Relaxed point defects in Ga2Se2AsSb (P3m1)

Each is one defect in a periodic cell, named by the atoms that it adds and removes. Nearby atoms may have rearranged, and its site needn't be the most stable one. Unless it was free, the lattice is the bulk crystal's, which may come from another functional.

One interstitial H atom (As9Ga18HSb9Se18, charge +1), loosely relaxed in r2SCAN+rVV10:
55
Lattice="11.3733 0 0 5.6866 9.8496 0 0 0 12.9169" pbc="T T T"
Ga 11.359 2.176 1.226
Ga 13.257 5.461 1.249
Ga 3.784 2.171 1.251
Ga 7.574 2.175 1.258
Ga 5.679 5.457 1.262
Ga 9.465 5.459 1.252
Ga 7.573 8.736 1.254
Ga 11.366 8.741 1.268
Ga 15.153 8.741 1.256
Se 5.676 3.267 2.403
Se 9.476 3.27 2.392
Se 13.251 3.266 2.38
Se 11.361 6.548 2.395
Se 7.574 6.552 2.408
Se 15.151 6.554 2.402
Se 9.463 9.836 2.397
Se 13.262 9.839 2.403
Se 17.052 9.846 2.388
H 11.404 2.225 4.741
As 11.384 8.766 5.42
As 3.783 2.194 5.507
As 7.665 2.2 5.525
As 9.486 5.443 5.518
As 5.68 5.469 5.493
As 13.267 5.471 5.509
As 7.556 8.785 5.51
As 15.21 8.829 5.524
As 11.429 2.238 6.273
Sb 5.724 1.09 6.954
Sb 3.793 4.384 7.032
Sb 7.567 4.397 7.041
Sb 5.692 7.645 7.036
Sb 9.504 7.688 6.973
Sb 13.277 7.708 6.959
Sb 2.15 0.943 7.204
Sb 9.321 1.006 7.237
Sb 11.37 4.698 7.212
Se 1.893 3.273 10.58
Se 5.685 3.272 10.584
Se 9.469 3.278 10.578
Se 3.79 6.555 10.585
Se 7.577 6.554 10.581
Se 11.368 6.567 10.606
Se 5.686 9.832 10.581
Se 9.482 9.831 10.604
Se 13.263 9.837 10.603
Ga 3.79 2.178 11.733
Ga 7.574 2.18 11.738
Ga 11.362 2.177 11.713
Ga 5.682 5.459 11.738
Ga 9.466 5.465 11.735
Ga 13.266 5.464 11.733
Ga 7.578 8.735 11.737
Ga 15.159 8.738 11.738
Ga 11.371 8.747 11.758

One interstitial H atom (As9Ga18HSb9Se18, charge -1), loosely relaxed in r2SCAN+rVV10:
55
Lattice="11.3733 0 0 5.6866 9.8496 0 0 0 12.9169" pbc="T T T"
Ga 3.745 2.109 1.235
Ga 7.545 2.146 1.246
Ga 11.357 2.118 1.212
Ga 5.653 5.401 1.259
Ga 9.419 5.396 1.254
Ga 13.227 5.411 1.25
Ga 11.332 8.712 1.274
Ga 15.141 8.709 1.272
Ga 7.552 8.619 1.351
Se 1.86 3.223 2.379
Se 5.658 3.222 2.412
Se 9.448 3.207 2.396
Se 11.329 6.508 2.389
Se 15.117 6.512 2.397
Se 9.456 9.802 2.44
Se 13.238 9.804 2.398
Se 17.014 9.813 2.422
Se 7.537 6.442 2.489
As 3.771 2.214 5.611
As 7.575 2.202 5.574
As 11.37 2.204 5.623
As 5.661 5.489 5.608
As 9.48 5.467 5.58
As 13.262 5.48 5.619
As 7.564 8.773 5.596
As 11.37 8.757 5.574
As 15.157 8.771 5.608
Sb 1.892 1.099 7.128
Sb 5.685 1.1 7.085
Sb 9.456 1.118 7.114
Sb 3.782 4.393 7.141
Sb 7.576 4.389 7.098
Sb 11.359 4.399 7.13
Sb 5.679 7.676 7.122
Sb 9.471 7.663 7.084
Sb 13.255 7.683 7.115
Se 9.511 9.818 10.543
Se 5.656 3.286 10.595
Se 9.413 3.283 10.578
Se 13.231 3.27 10.559
Se 11.324 6.531 10.628
Se 15.134 6.538 10.628
Se 13.238 9.812 10.62
Se 16.985 9.829 10.566
Se 7.534 6.66 10.653
Ga 3.694 2.113 11.741
Ga 7.53 2.186 11.724
Ga 11.34 2.158 11.713
Ga 13.229 5.429 11.739
Ga 5.718 5.472 11.733
Ga 9.355 5.476 11.727
Ga 11.335 8.725 11.757
Ga 15.138 8.73 11.756
Ga 7.564 9.194 11.942
H 1.929 0.951 12.606

One interstitial H atom (As9Ga18HSb9Se18, atomic moments summing to 0.4 μB), loosely relaxed in r2SCAN+rVV10:
55
Lattice="11.3733 0 0 5.6866 9.8496 0 0 0 12.9169" pbc="T T T"
Ga 11.364 2.168 1.219
Ga 13.263 5.451 1.249
Ga 3.783 2.161 1.257
Ga 7.578 2.17 1.262
Ga 5.68 5.453 1.263
Ga 9.466 5.451 1.253
Ga 7.571 8.731 1.257
Ga 11.367 8.736 1.28
Ga 15.157 8.738 1.255
Se 5.677 3.263 2.402
Se 9.484 3.261 2.39
Se 13.251 3.257 2.384
Se 7.575 6.546 2.408
Se 11.365 6.535 2.395
Se 15.153 6.551 2.401
Se 9.461 9.826 2.407
Se 13.268 9.835 2.407
Se 17.053 9.844 2.389
H 11.392 2.223 4.743
As 11.391 8.769 5.418
As 3.753 2.169 5.488
As 7.696 2.209 5.518
As 9.463 5.443 5.522
As 5.666 5.46 5.505
As 13.238 5.478 5.503
As 7.533 8.765 5.486
As 15.237 8.857 5.514
As 11.447 2.289 6.293
Sb 5.724 1.107 6.921
Sb 13.29 7.71 6.94
Sb 3.757 4.362 6.999
Sb 7.564 4.391 7.034
Sb 5.688 7.649 7.02
Sb 9.516 7.694 6.973
Sb 2.183 0.887 7.209
Sb 9.319 1.003 7.236
Sb 11.358 4.824 7.262
Se 1.897 3.276 10.573
Se 5.683 3.27 10.59
Se 9.464 3.279 10.577
Se 3.79 6.554 10.583
Se 7.577 6.554 10.585
Se 11.368 6.573 10.614
Se 5.687 9.831 10.577
Se 9.486 9.831 10.612
Se 13.261 9.835 10.608
Ga 3.786 2.179 11.741
Ga 7.575 2.179 11.743
Ga 11.365 2.18 11.705
Ga 5.681 5.46 11.741
Ga 9.467 5.464 11.739
Ga 13.266 5.464 11.735
Ga 7.578 8.737 11.742
Ga 15.16 8.737 11.739
Ga 11.373 8.749 11.774
